Relaxed structures from a DFT study of Na on Si's site in GeSi3 (P-4m2)

They can include metastable forms and reference structures, such as a clean host or a free molecule. Learned potentials proposed many of the starting structures, and made any amorphous part.

A periodic cell (Ge12NaSi35, charge -3), relaxed in r2SCAN:
48
Lattice="-3.8855 -7.7711 -5.4926 3.8855 -7.7711 5.4926 -7.7711 3.8855 5.4926" pbc="T T T"
Si -5.807 -5.898 -2.851
Na -1.892 -4.969 -2.233
Si -1.924 -11.617 -1.455
Si -1.916 -7.636 -1.493
Si -5.834 -3.976 -1.472
Si -5.795 -7.807 -1.438
Si -1.939 -2.794 -0.589
Ge -0.034 -11.771 0.012
Ge -3.819 -7.876 -0.038
Ge -0.037 -7.859 -0.015
Ge -3.93 -3.99 0.002
Ge -7.73 -3.907 -0.016
Ge -0.005 -0.005 0.007
Si -3.902 -9.786 1.394
Si 0.011 -9.79 1.375
Si -7.764 -5.862 1.384
Si -3.881 -5.937 1.377
Si 0.035 -5.897 1.372
Si -7.811 -2.018 1.441
Si -3.846 -2.014 1.387
Si 0.071 -1.955 1.402
Si 0.102 -13.668 1.46
Si -1.934 -9.767 2.726
Si -5.823 -5.888 2.746
Si -1.917 -5.86 2.708
Si -5.81 -1.983 2.684
Si -1.898 -1.987 2.716
Si -5.831 -9.77 2.754
Si -9.674 -5.751 2.79
Si -1.924 -7.798 4.045
Si -5.823 -0.056 4.043
Si -5.831 -11.71 4.095
Si -5.83 -7.825 4.111
Si 1.969 -7.764 4.051
Si -5.843 -3.917 4.068
Si -1.929 -3.918 4.069
Ge -3.834 -7.881 5.485
Ge 0.016 -7.83 5.472
Ge -3.885 -3.933 5.467
Ge 0.021 -3.946 5.473
Ge -7.699 -0.034 5.523
Ge -3.866 -0.033 5.453
Si -3.903 -5.897 6.85
Si -0.027 -5.892 6.885
Si -3.875 -1.976 6.864
Si -1.976 -5.866 8.22
Si -5.825 -5.802 8.207
Si -5.812 -1.911 8.229

A periodic cell (Ge12NaSi35, charge -1), relaxed in r2SCAN:
48
Lattice="-3.8855 -7.7711 -5.4926 3.8855 -7.7711 5.4926 -7.7711 3.8855 5.4926" pbc="T T T"
Ge -3.885 -7.662 -5.395
Si -5.927 -5.748 -2.779
Na -1.936 -6.875 -2.46
Si -1.94 -4.012 -1.703
Si -5.838 -7.718 -1.475
Si -1.938 -11.725 -1.433
Si -5.882 -3.808 -1.389
Si -1.948 -8.887 -0.651
Ge -3.832 -3.873 -0.129
Ge -7.75 -7.703 -0.026
Ge -3.945 -7.733 -0.002
Ge -7.801 -3.718 0.086
Si -0.032 -9.64 1.334
Si -3.883 -5.763 1.349
Si 0.009 -5.765 1.341
Si -3.795 -1.925 1.322
Si 0.016 -1.926 1.337
Si -3.933 -9.687 1.389
Si -7.754 -5.75 1.371
Si -0.031 -13.405 1.541
Si -7.751 -1.713 1.537
Si -1.966 -9.668 2.708
Si -9.71 -5.949 2.669
Si -5.815 -5.779 2.73
Si -1.928 -5.78 2.689
Si -5.722 -1.878 2.66
Si -1.894 -1.909 2.697
Si -5.845 -9.685 2.779
Si -1.925 -7.718 4.035
Si -5.801 -3.808 4.026
Si -1.933 -3.846 4.037
Si -5.854 -11.587 4.148
Si 1.976 -7.79 4.092
Si -5.815 -7.724 4.091
Si -5.801 0.038 4.053
Ge -7.743 -3.794 5.432
Ge -7.814 0.011 5.356
Ge -7.779 -7.717 5.477
Ge -3.839 -7.69 5.475
Ge 0.011 -7.734 5.458
Ge -0.005 -3.862 5.465
Ge -3.87 -3.802 5.454
Si -0.08 -5.787 6.876
Si -3.904 -5.736 6.858
Si -3.872 -1.882 6.877
Si -5.848 -5.837 8.179
Si -5.822 -2 8.199
Si -1.997 -5.762 8.256

A periodic cell (Ge12NaSi35, charge -1, atomic moments summing to 0.8 μB), relaxed in r2SCAN:
48
Lattice="-3.8855 -7.7711 -5.4926 3.8855 -7.7711 5.4926 -7.7711 3.8855 5.4926" pbc="T T T"
Si -5.826 -5.777 -2.796
Na -1.935 -6.66 -2.261
Si -1.942 -11.677 -1.45
Si -5.825 -7.725 -1.454
Si -1.908 -3.887 -1.468
Si -5.828 -3.835 -1.434
Si -1.919 -8.864 -0.616
Ge -3.857 -3.836 -0.051
Ge -0.025 -15.494 0.007
Ge -3.88 -11.618 -0.026
Ge -7.759 -7.715 -0.033
Ge -3.932 -7.728 0.02
Ge -7.774 -3.814 -0.02
Si 0.01 -13.514 1.374
Si -3.935 -9.685 1.408
Si -0.015 -9.656 1.364
Si -7.766 -5.769 1.362
Si -3.881 -5.763 1.376
Si 0.01 -5.758 1.384
Si -3.872 -1.892 1.362
Si -0.005 -1.887 1.39
Si -7.744 -1.842 1.35
Si -1.962 -9.672 2.71
Si -9.713 -5.861 2.691
Si -5.828 -5.785 2.718
Si -1.935 -5.786 2.722
Si -5.818 -1.886 2.703
Si -1.938 -1.91 2.729
Si -5.864 -9.7 2.763
Si -5.817 -3.833 4.041
Si -5.861 -11.632 4.095
Si 1.948 -7.792 4.053
Si -5.843 -7.728 4.059
Si -1.943 -7.734 4.052
Si -1.94 -3.852 4.065
Si -5.829 0.045 4.065
Ge -7.788 -7.706 5.466
Ge -3.887 -7.692 5.453
Ge 0.004 -7.725 5.459
Ge -7.717 -3.793 5.489
Ge -3.885 -3.824 5.465
Ge -7.77 0.061 5.471
Si -3.905 -5.765 6.871
Si -0.017 -5.785 6.866
Si -3.888 -1.892 6.869
Si -5.838 -5.849 8.217
Si -1.96 -5.786 8.218
Si -5.821 -1.973 8.215

A periodic cell (Ge12NaSi35, charge +1), relaxed in r2SCAN:
48
Lattice="-3.8855 -7.7711 -5.4926 3.8855 -7.7711 5.4926 -7.7711 3.8855 5.4926" pbc="T T T"
Ge -3.912 -7.742 -5.455
Si -1.969 -9.729 -2.758
Si -5.863 -5.824 -2.758
Si -1.971 -11.682 -1.353
Si -5.874 -7.75 -1.408
Si -5.881 -3.872 -1.391
Si -2.04 -3.769 -1.308
Si -2.033 -8.044 -1.168
Ge -0.02 -7.776 0.04
Ge -7.854 -3.954 -0.012
Ge -3.96 -3.872 0.043
Ge -0.041 -3.884 -0.017
Ge -0.045 -11.686 0.052
Ge -3.997 -7.749 0.064
Si -6.892 -1.947 0.751
Si -3.932 -9.717 1.443
Si -0.058 -9.741 1.426
Si -7.788 -5.854 1.427
Si -3.913 -5.806 1.447
Si -0.021 -5.809 1.407
Si -3.848 -1.916 1.448
Si -0.018 -1.921 1.411
Si 0.005 -13.585 1.543
Na -8.961 -2.123 2.499
Si 1.888 -9.716 2.744
Si -1.944 -5.78 2.741
Si -5.876 -9.709 2.765
Si -1.989 -9.686 2.779
Si -5.859 -5.839 2.779
Si 1.914 -5.837 2.76
Si -5.763 -1.942 2.788
Si -1.913 -1.928 2.777
Si -5.897 -11.648 4.092
Si -5.894 -7.785 4.113
Si 1.921 -7.771 4.135
Si -1.955 -7.712 4.082
Si -5.868 -3.901 4.108
Si -1.968 -3.867 4.106
Si -5.869 0.028 4.092
Ge -0.028 -7.752 5.517
Ge -3.925 -7.694 5.46
Ge -3.922 -3.875 5.507
Ge -0.036 -3.869 5.517
Ge -3.926 -0.011 5.501
Si -3.93 -5.811 6.92
Si -0.037 -5.807 6.917
Si -3.927 -1.942 6.905
Si -1.992 -5.816 8.247

A periodic cell (Ge12NaSi35, charge +1, atomic moments summing to 0.8 μB), relaxed in r2SCAN:
48
Lattice="-3.8855 -7.7711 -5.4926 3.8855 -7.7711 5.4926 -7.7711 3.8855 5.4926" pbc="T T T"
Si -1.959 -9.666 -2.733
Si -5.871 -5.856 -2.743
Si -1.981 -11.646 -1.381
Si -5.863 -7.774 -1.382
Si -5.846 -3.911 -1.419
Si -2.011 -7.85 -1.254
Si -2.006 -3.796 -1.246
Ge -0.041 -11.636 0.005
Ge -0.036 -7.777 0.047
Ge -7.805 -3.969 -0.045
Ge -0.022 -3.867 0.034
Ge -0.029 -0.036 -0.011
Ge -3.957 -7.769 0.058
Ge -3.953 -3.881 0.054
Si -6.916 -1.942 0.792
Si -0.158 -13.617 1.334
Si -3.927 -9.729 1.441
Si -0.043 -9.736 1.441
Si -7.79 -5.84 1.437
Si -3.91 -5.824 1.445
Si -0.004 -5.814 1.414
Si -0.005 -1.92 1.443
Si -3.869 -1.923 1.458
Na -9.102 -1.945 2.329
Si -1.937 -5.789 2.735
Si 1.899 -9.763 2.756
Si -5.871 -9.72 2.76
Si -1.984 -9.706 2.774
Si -5.853 -5.824 2.775
Si 1.92 -5.827 2.768
Si -5.78 -1.937 2.822
Si -1.927 -1.941 2.78
Si -5.875 -11.665 4.081
Si -5.879 -7.78 4.09
Si 1.906 -7.789 4.108
Si -1.943 -7.725 4.062
Si -5.874 -3.901 4.127
Si -1.966 -3.882 4.11
Si -5.869 0.03 4.115
Ge -3.904 -7.687 5.433
Ge -0.027 -7.772 5.512
Ge -3.919 -3.884 5.512
Ge -0.029 -3.879 5.515
Ge -3.922 -0.002 5.513
Si -3.921 -5.823 6.921
Si -0.037 -5.829 6.902
Si -3.925 -1.944 6.907
Si -1.974 -5.833 8.24

A periodic cell (Ge12NaSi35, charge +3), relaxed in r2SCAN:
48
Lattice="-3.8855 -7.7711 -5.4926 3.8855 -7.7711 5.4926 -7.7711 3.8855 5.4926" pbc="T T T"
Ge -3.875 -7.749 -5.435
Si -5.867 -5.821 -2.724
Si -5.9 -7.763 -1.407
Si -5.864 -3.845 -1.417
Si -1.96 -11.678 -1.344
Si -2.062 -3.662 -1.278
Si -2.06 -8.175 -1.128
Ge 0.009 -11.652 0.04
Ge -0.028 -7.771 0.022
Ge -7.843 -3.952 -0.01
Ge -3.978 -3.89 0.037
Ge -0.042 -3.889 -0.033
Ge -4.027 -7.778 0.058
Si -7.08 -1.944 0.905
Si -3.937 -9.745 1.438
Si -0.021 -9.723 1.437
Si -7.765 -5.863 1.427
Si -3.911 -5.827 1.433
Si -0.023 -5.805 1.401
Si -3.877 -1.918 1.41
Si -0.042 -1.935 1.41
Si -0.038 -13.561 1.489
Si -1.977 -9.677 2.737
Si 1.931 -9.665 2.731
Si -9.738 -5.873 2.695
Si -1.947 -5.772 2.72
Si 1.929 -5.817 2.737
Si -5.876 -9.713 2.752
Si -5.842 -5.843 2.773
Na -9.02 -2.12 2.787
Si -5.773 -1.939 2.822
Si -1.951 -1.933 2.765
Si -1.914 -7.71 4.024
Si -5.885 -11.636 4.083
Si -5.862 -7.791 4.092
Si 1.937 -7.719 4.144
Si -5.862 -3.916 4.105
Si -1.98 -3.867 4.095
Si -5.864 0.048 4.09
Ge -3.87 -7.693 5.406
Ge -0.02 -7.763 5.494
Ge -3.918 -3.894 5.503
Ge -0.04 -3.877 5.498
Ge -3.936 -0.019 5.504
Si -3.883 -5.825 6.91
Si -0.03 -5.816 6.884
Si -3.917 -1.953 6.895
Si -1.953 -5.811 8.243

A periodic cell (Ge12NaSi35, charge -2, atomic moments summing to 0.4 μB), relaxed in r2SCAN:
48
Lattice="-3.8855 -7.7711 -5.4926 3.8855 -7.7711 5.4926 -7.7711 3.8855 5.4926" pbc="T T T"
Si -5.876 -5.773 -2.841
Na -1.937 -6.688 -2.276
Si -1.931 -11.682 -1.462
Si -5.842 -7.71 -1.48
Si -1.937 -3.919 -1.52
Si -5.847 -3.849 -1.447
Si -1.944 -8.86 -0.631
Ge -3.864 -3.822 -0.071
Ge -0.029 -15.45 0.026
Ge -3.878 -11.632 -0.037
Ge -0.018 -11.643 -0.019
Ge -7.764 -7.713 -0.04
Ge -3.953 -7.713 -0.001
Ge -7.748 -3.749 0.012
Si -0.022 -9.676 1.337
Si -7.749 -5.75 1.344
Si 0.017 -5.757 1.348
Si -3.919 -9.68 1.376
Si -3.89 -5.749 1.36
Si -3.831 -1.895 1.363
Si 0.033 -1.883 1.36
Si 0.017 -13.509 1.467
Si -7.791 -1.816 1.473
Si -1.956 -9.674 2.701
Si 1.913 -9.74 2.708
Si -9.69 -5.868 2.682
Si -5.825 -5.789 2.727
Si -1.927 -5.786 2.691
Si -5.78 -1.876 2.653
Si -1.896 -1.903 2.703
Si -5.842 -9.7 2.763
Si 1.957 -7.795 4.043
Si -1.938 -7.727 4.036
Si -5.808 -3.81 4.019
Si -1.932 -3.849 4.04
Si -5.829 0.037 4.048
Si -5.845 -11.616 4.125
Si -5.826 -7.739 4.082
Ge 0.01 -7.734 5.449
Ge -7.791 0.063 5.431
Ge -3.853 -7.736 5.473
Ge -7.717 -3.811 5.469
Ge -3.879 -3.833 5.455
Si -3.917 -5.781 6.859
Si -0.066 -5.794 6.864
Si -3.873 -1.896 6.863
Si -1.994 -5.771 8.231
Si -5.819 -1.978 8.198

A periodic cell (Ge12NaSi35, atomic moments summing to 0.4 μB), relaxed in r2SCAN:
48
Lattice="-3.8855 -7.7711 -5.4926 3.8855 -7.7711 5.4926 -7.7711 3.8855 5.4926" pbc="T T T"
Si -5.841 -5.881 -2.759
Si -1.969 -9.692 -2.717
Si -5.88 -7.778 -1.377
Si -5.876 -3.949 -1.413
Si -1.992 -11.67 -1.348
Si -2.034 -7.831 -1.283
Si -2.035 -3.839 -1.284
Ge -0.05 -11.661 0.05
Ge -0.053 -7.765 0.041
Ge -7.814 -3.954 -0.025
Ge -0.041 -3.862 0.016
Ge -0.021 -0.012 0.009
Ge -3.968 -7.751 0.063
Ge -3.977 -3.872 0.053
Si -6.678 -1.936 0.61
Si -7.799 -5.829 1.447
Si -0.03 -5.803 1.423
Si -0.015 -1.924 1.448
Si -0.018 -13.634 1.456
Si -3.922 -9.715 1.451
Si -0.067 -9.723 1.452
Si -3.924 -5.811 1.463
Si -3.891 -1.914 1.472
Na -8.903 -1.966 2.27
Si -5.873 -9.716 2.769
Si -1.995 -9.722 2.813
Si 1.885 -9.738 2.772
Si -5.869 -5.825 2.794
Si -1.953 -5.802 2.759
Si 1.909 -5.828 2.762
Si -5.81 -1.939 2.811
Si -1.937 -1.948 2.788
Si -5.869 -11.673 4.09
Si -5.894 -7.778 4.115
Si -1.984 -7.751 4.115
Si 1.9 -7.772 4.134
Si -5.885 -3.89 4.133
Si -1.979 -3.889 4.117
Si -5.877 0.017 4.114
Ge -0.041 -7.759 5.527
Ge -3.95 -7.706 5.495
Ge -3.935 -3.879 5.525
Ge -0.048 -3.878 5.533
Ge -3.938 0.01 5.526
Si -3.933 -5.818 6.938
Si -0.022 -5.826 6.914
Si -3.926 -1.937 6.912
Si -1.972 -5.836 8.247

A periodic cell (Ge12NaSi35, atomic moments summing to 1.2 μB), relaxed in r2SCAN:
48
Lattice="-3.8855 -7.7711 -5.4926 3.8855 -7.7711 5.4926 -7.7711 3.8855 5.4926" pbc="T T T"
Si -5.847 -5.858 -2.752
Si -1.967 -9.71 -2.7
Si -1.976 -11.665 -1.381
Si -5.861 -7.772 -1.381
Si -5.855 -3.919 -1.417
Si -2.022 -7.851 -1.308
Si -2.016 -3.784 -1.29
Ge -0.05 -11.673 0.042
Ge -0.06 -7.789 0.04
Ge -7.812 -3.968 -0.03
Ge -0.044 -3.854 0.035
Ge -0.045 -0.005 0.027
Ge -3.948 -7.781 0.058
Ge -3.953 -3.876 0.053
Si -6.899 -1.949 0.791
Si -0.053 -13.622 1.425
Si -3.933 -9.727 1.443
Si -0.036 -9.734 1.44
Si -3.91 -5.826 1.431
Si -0.012 -5.815 1.393
Si 0.004 -1.924 1.443
Si -7.8 -5.846 1.45
Si -3.875 -1.933 1.455
Na -9.039 -1.921 2.399
Si -1.938 -5.792 2.734
Si -5.876 -9.724 2.774
Si -1.984 -9.709 2.779
Si 1.89 -9.716 2.789
Si -5.851 -5.831 2.779
Si 1.904 -5.826 2.769
Si -5.779 -1.935 2.833
Si -1.927 -1.94 2.782
Si -5.894 -11.663 4.103
Si -5.892 -7.781 4.108
Si 1.907 -7.765 4.108
Si -1.95 -7.725 4.067
Si -5.88 -3.905 4.133
Si -1.966 -3.883 4.11
Si -5.877 0.028 4.127
Ge -0.031 -7.769 5.521
Ge -3.908 -7.695 5.452
Ge -3.92 -3.893 5.518
Ge -0.029 -3.888 5.524
Ge -3.921 -0.004 5.52
Si -3.93 -5.824 6.941
Si -0.033 -5.831 6.913
Si -3.93 -1.949 6.914
Si -1.973 -5.831 8.256

A periodic cell (Ge12NaSi35, charge +2, atomic moments summing to 0.4 μB), relaxed in r2SCAN:
48
Lattice="-3.8855 -7.7711 -5.4926 3.8855 -7.7711 5.4926 -7.7711 3.8855 5.4926" pbc="T T T"
Si -5.937 -5.82 -2.688
Si -1.957 -11.616 -1.399
Si -5.813 -7.766 -1.38
Si -5.786 -3.849 -1.4
Si -1.911 -7.799 -1.295
Si -1.903 -3.87 -1.318
Ge -3.884 -11.636 0.025
Ge -7.747 -7.76 0.03
Ge -3.88 -7.738 0.022
Ge -7.756 -3.925 0.004
Ge -3.859 -3.891 0.021
Si -0.85 -13.585 0.828
Si -7.3 -1.934 1.183
Si -3.885 -9.701 1.415
Si -0.018 -9.71 1.446
Si -7.73 -5.834 1.442
Si -3.869 -5.815 1.439
Si 0.02 -5.818 1.443
Si -3.809 -1.931 1.42
Si 0.013 -1.926 1.436
Na -10.01 -1.964 1.985
Si 1.929 -9.774 2.749
Si -5.825 -9.697 2.741
Si -9.688 -5.742 2.728
Si -1.962 -9.683 2.761
Si -5.796 -5.814 2.782
Si -1.923 -5.792 2.766
Si -5.706 -1.941 2.836
Si -1.899 -1.93 2.78
Si -5.806 -11.628 4.078
Si -5.804 -7.778 4.086
Si 1.937 -7.775 4.104
Si -1.903 -7.741 4.088
Si -5.8 -3.9 4.138
Si -1.932 -3.87 4.118
Si -5.799 0.03 4.13
Ge -7.764 -7.67 5.441
Ge -7.748 3.818 5.449
Ge 0.008 -7.759 5.526
Ge -3.863 -7.713 5.492
Ge -7.739 -3.867 5.534
Ge -3.866 -3.879 5.528
Ge -7.732 -0.001 5.53
Si -3.896 -5.81 6.935
Si -0.072 -5.81 6.922
Si -3.882 -1.934 6.906
Si -1.98 -5.822 8.275
Si -5.811 -1.923 8.25

A periodic cell (Ge12NaSi35, charge -3), relaxed in r2SCAN:
48
Lattice="-3.8855 -7.7711 -5.4926 3.8855 -7.7711 5.4926 -7.7711 3.8855 5.4926" pbc="T T T"
Si -1.963 -9.725 -2.723
Si -5.809 -5.901 -2.749
Si -1.955 -5.864 -2.709
Si -2.003 -11.713 -1.433
Si -5.851 -7.788 -1.383
Si -1.9 -7.784 -1.38
Si -5.875 -3.99 -1.379
Si -1.887 -3.958 -1.382
Ge -3.873 -7.794 0.003
Ge -3.869 -3.9 -0.021
Ge -0.034 -15.293 0.086
Ge -0.005 -7.7 0.088
Ge -7.792 -3.901 0.051
Ge 0.004 -3.778 0.08
Na 0.018 -12.693 1.032
Si -3.888 -9.743 1.415
Si -7.771 -5.857 1.444
Si -3.866 -5.831 1.389
Si -3.855 -1.982 1.426
Si 0.016 -1.776 1.378
Si -0.016 -9.684 1.462
Si -0.001 -5.738 1.457
Si -7.772 -1.987 1.515
Si -5.82 -9.822 2.773
Si -1.965 -9.785 2.802
Si 1.923 -9.786 2.779
Si -5.794 -5.881 2.76
Si -1.949 -5.864 2.782
Si 1.926 -5.912 2.798
Si -5.793 -1.994 2.787
Si -1.905 -1.959 2.761
Si -5.883 -11.745 4.14
Si -5.763 -7.857 4.068
Si 1.977 -7.862 4.119
Si -1.947 -7.827 4.129
Si -5.841 -3.936 4.127
Si -1.936 -3.917 4.114
Si -5.836 -0.047 4.13
Ge -7.77 -6.738 4.734
Ge 0.022 -7.801 5.519
Ge -3.891 -3.915 5.531
Ge -3.882 -0.036 5.541
Ge -3.881 -7.835 5.561
Ge -0.001 -3.952 5.552
Si -3.914 -5.871 6.924
Si -3.903 -1.982 6.943
Si -0.008 -5.891 6.976
Si -1.964 -5.89 8.263

A periodic cell (Ge12NaSi35, charge -1), relaxed in r2SCAN:
48
Lattice="-3.8855 -7.7711 -5.4926 3.8855 -7.7711 5.4926 -7.7711 3.8855 5.4926" pbc="T T T"
Na -3.184 -5.812 -3.376
Si -5.868 -5.84 -2.785
Si -1.955 -9.655 -2.723
Si -1.997 -11.665 -1.461
Si -5.925 -7.723 -1.407
Si -5.93 -3.942 -1.405
Si -1.924 -7.815 -1.314
Si -1.954 -3.825 -1.327
Ge -3.94 -7.758 -0.029
Ge -7.846 -3.877 -0.009
Ge -3.955 -3.871 -0.008
Ge -0.013 -7.943 0.08
Ge -0.028 -3.736 0.051
Si -3.902 -9.722 1.337
Si -0.046 -5.843 1.338
Si -0.023 -9.981 1.439
Si -7.823 -5.818 1.391
Si -3.917 -5.824 1.383
Si -7.766 -1.916 1.356
Si -3.889 -1.932 1.401
Si -0.001 -1.693 1.435
Si -1.989 -9.778 2.736
Si 1.923 -9.759 2.738
Si -5.84 -9.714 2.658
Si -5.867 -5.802 2.707
Si -1.963 -5.832 2.717
Si 1.869 -5.829 2.683
Si -5.857 -1.921 2.721
Si -1.957 -1.887 2.738
Si -8.623 -1.921 3.538
Si -5.869 -11.632 4.02
Si -5.867 -7.778 4.003
Si -1.965 -7.793 4.044
Si 1.866 -7.753 4.039
Si -1.964 -3.872 4.042
Si -5.898 -3.881 4.065
Si -5.894 0.031 4.071
Ge -7.821 -11.425 5.373
Ge -7.803 -8.038 5.369
Ge -3.931 -7.773 5.425
Ge -3.929 -3.886 5.444
Ge -0.049 -7.772 5.483
Ge -0.036 -3.91 5.462
Ge -3.954 0 5.495
Si -3.931 -5.837 6.848
Si -0.04 -5.83 6.9
Si -3.941 -1.958 6.864
Si -1.998 -5.826 8.193

A periodic cell (Ge12NaSi35, charge +1), relaxed in r2SCAN:
48
Lattice="-3.8855 -7.7711 -5.4926 3.8855 -7.7711 5.4926 -7.7711 3.8855 5.4926" pbc="T T T"
Na -3.319 -5.818 -3.54
Si -6 -5.81 -2.723
Si -2.007 -11.662 -1.462
Si -5.858 -7.762 -1.441
Si -1.951 -7.838 -1.36
Si -5.881 -3.879 -1.418
Si -2.007 -3.821 -1.378
Ge -3.924 -7.758 -0.017
Ge -7.825 -3.897 -0.019
Ge -3.942 -3.886 -0.001
Si -0.047 -9.819 1.439
Si -3.921 -9.715 1.357
Si -7.767 -5.844 1.363
Si -3.894 -5.832 1.389
Si -0.03 -5.847 1.379
Si -7.675 -1.945 1.373
Si -3.84 -1.937 1.368
Si 0.003 -1.852 1.395
Si -5.858 -9.717 2.694
Si -2.004 -9.714 2.733
Si 1.918 -9.715 2.714
Si -9.701 -5.814 2.692
Si -5.841 -5.828 2.714
Si -1.958 -5.834 2.733
Si -5.756 -1.945 2.701
Si -1.931 -1.934 2.72
Si -8.802 -1.925 3.412
Si -5.867 -11.644 4.048
Si 1.871 -7.765 4.045
Si -5.845 -0.001 4.036
Si -5.848 -7.791 4.05
Si -1.98 -7.776 4.072
Si -5.843 -3.889 4.05
Si -1.964 -3.881 4.053
Ge -7.828 -7.724 5.367
Ge -7.789 0.006 5.447
Ge -3.922 -7.774 5.477
Ge -0.047 -7.771 5.473
Ge -7.769 -3.948 5.488
Ge -3.909 -3.889 5.455
Ge -0.041 -3.884 5.462
Ge -3.92 -0.011 5.46
Si -3.938 -5.828 6.857
Si -0.073 -5.821 6.868
Si -3.919 -1.954 6.856
Si -2.015 -5.826 8.2
Si -5.858 -1.948 8.187
Ge -3.948 -3.884 10.887

A periodic cell (Ge12NaSi35, charge +1, atomic moments summing to 0.8 μB), relaxed in r2SCAN:
48
Lattice="-3.8855 -7.7711 -5.4926 3.8855 -7.7711 5.4926 -7.7711 3.8855 5.4926" pbc="T T T"
Na -3.489 -5.832 -3.508
Si -6.15 -5.833 -2.619
Si -1.975 -11.661 -1.459
Si -5.87 -7.792 -1.394
Si -5.878 -3.868 -1.395
Si -1.923 -7.838 -1.343
Si -1.939 -3.805 -1.341
Ge -3.907 -7.754 -0.013
Ge -7.824 -3.887 -0.008
Ge -3.917 -3.883 -0.006
Ge 0.014 -3.814 0.018
Si -7.705 -1.923 1.339
Si -0.019 -9.851 1.416
Si -3.899 -9.72 1.352
Si -7.777 -5.833 1.372
Si -3.891 -5.823 1.382
Si -0.022 -5.833 1.378
Si -3.856 -1.936 1.381
Si 0.017 -1.807 1.412
Si -5.836 -9.718 2.685
Si -1.974 -9.73 2.719
Si -9.699 -5.801 2.719
Si -5.837 -5.819 2.703
Si -1.953 -5.827 2.724
Si 1.905 -5.831 2.703
Si -5.795 -1.937 2.712
Si -1.932 -1.927 2.722
Si -8.938 -1.928 3.286
Si -5.845 -11.654 4.026
Si -5.838 -7.781 4.025
Si -1.96 -7.779 4.049
Si 1.895 -7.771 4.034
Si -5.845 -3.894 4.054
Si -1.957 -3.881 4.052
Si -5.845 0.011 4.057
Ge -7.793 -7.819 5.359
Ge -3.911 -7.759 5.444
Ge -0.018 -3.878 5.444
Ge -0.025 -7.794 5.452
Ge -7.752 -3.957 5.517
Ge -3.905 -3.885 5.451
Ge -3.928 -0.022 5.496
Si -3.927 -5.828 6.847
Si -0.093 -5.833 6.815
Si -3.919 -1.968 6.876
Si -5.845 -5.852 8.2
Si -1.999 -5.84 8.185
Ge -3.916 -3.841 10.845

A periodic cell (Ge12NaSi35, charge +3), relaxed in r2SCAN:
48
Lattice="-3.8855 -7.7711 -5.4926 3.8855 -7.7711 5.4926 -7.7711 3.8855 5.4926" pbc="T T T"
Si -6.394 -5.852 -2.407
Si -1.992 -11.66 -1.472
Si -5.838 -7.832 -1.366
Si -1.946 -7.845 -1.366
Si -5.84 -3.843 -1.38
Si -1.959 -3.821 -1.377
Ge -3.887 -11.631 -0.025
Ge -3.888 -7.746 0.017
Ge -7.818 -3.918 0.021
Ge -3.891 -3.899 0.016
Si -0.01 -9.774 1.444
Si -3.899 -9.711 1.371
Si -7.747 -5.844 1.408
Si -3.863 -5.823 1.403
Si -0.012 -5.832 1.408
Si -7.665 -1.93 1.355
Si -3.857 -1.937 1.379
Si -0.007 -1.847 1.387
Na -0.015 -13.208 1.923
Si -5.823 -9.719 2.718
Si -1.979 -9.707 2.721
Si -9.717 -5.813 2.683
Si -5.799 -5.804 2.718
Si -1.936 -5.832 2.748
Si -1.935 -1.954 2.724
Si -5.753 -1.938 2.759
Si -9.165 -1.957 3.098
Si -5.761 -7.769 4.031
Si -5.847 -11.633 4.084
Si -1.946 -7.776 4.072
Si 1.933 -7.751 4.079
Si -5.796 -3.891 4.076
Si -1.934 -3.887 4.069
Si -5.822 0.012 4.076
Ge -7.761 -7.528 5.22
Ge -7.78 -11.591 5.454
Ge -3.874 -7.751 5.486
Ge -0.009 -7.795 5.462
Ge -7.732 -3.9 5.477
Ge -3.864 -3.887 5.477
Ge -7.75 0.008 5.49
Ge -3.921 -0.021 5.53
Si -0.101 -5.828 6.816
Si -3.899 -5.82 6.87
Si -3.886 -1.973 6.896
Si -5.811 -5.821 8.213
Si -1.996 -5.82 8.243
Si -5.833 -1.957 8.205

A periodic cell (Ge12NaSi35, charge -2, atomic moments summing to 0.5 μB), relaxed in r2SCAN:
48
Lattice="-3.8855 -7.7711 -5.4926 3.8855 -7.7711 5.4926 -7.7711 3.8855 5.4926" pbc="T T T"
Si -5.821 -5.921 -2.777
Si -1.948 -9.743 -2.712
Si -2 -11.713 -1.405
Si -5.861 -7.789 -1.383
Si -1.917 -7.804 -1.378
Si -5.856 -3.997 -1.405
Si -1.923 -3.948 -1.421
Ge -3.888 -7.792 0.005
Ge -7.76 -3.917 0.038
Ge -3.873 -3.902 -0.029
Ge -0.02 -3.821 0.044
Ge 0.003 -15.416 0.099
Ge -7.775 -7.804 0.055
Ge -0.009 -7.703 0.079
Na 0.017 -12.719 1.003
Si -3.886 -9.737 1.415
Si -7.763 -5.856 1.448
Si -3.862 -5.827 1.381
Si -3.851 -1.98 1.418
Si 0.012 -1.848 1.42
Si -0.01 -9.671 1.484
Si -0.012 -5.752 1.46
Si -7.735 -1.985 1.482
Si -9.681 -2.018 2.746
Si -5.819 -9.792 2.772
Si -1.966 -9.779 2.804
Si 1.931 -9.748 2.794
Si -5.782 -5.862 2.752
Si -1.956 -5.863 2.785
Si 1.928 -5.885 2.795
Si -5.782 -1.986 2.785
Si -1.92 -1.971 2.777
Si -5.849 -11.712 4.14
Si -5.755 -7.828 4.064
Si -1.95 -7.822 4.13
Si 1.957 -7.807 4.15
Si -5.841 -3.926 4.127
Si -1.946 -3.923 4.122
Si -5.838 -0.038 4.133
Ge -7.763 -6.734 4.757
Ge -0.001 -7.787 5.54
Ge -3.895 -3.909 5.533
Ge -3.879 -7.816 5.562
Ge -0.012 -3.942 5.555
Si -3.919 -5.853 6.93
Si -3.902 -1.978 6.944
Si -0.035 -5.871 6.987
Si -1.987 -5.875 8.279
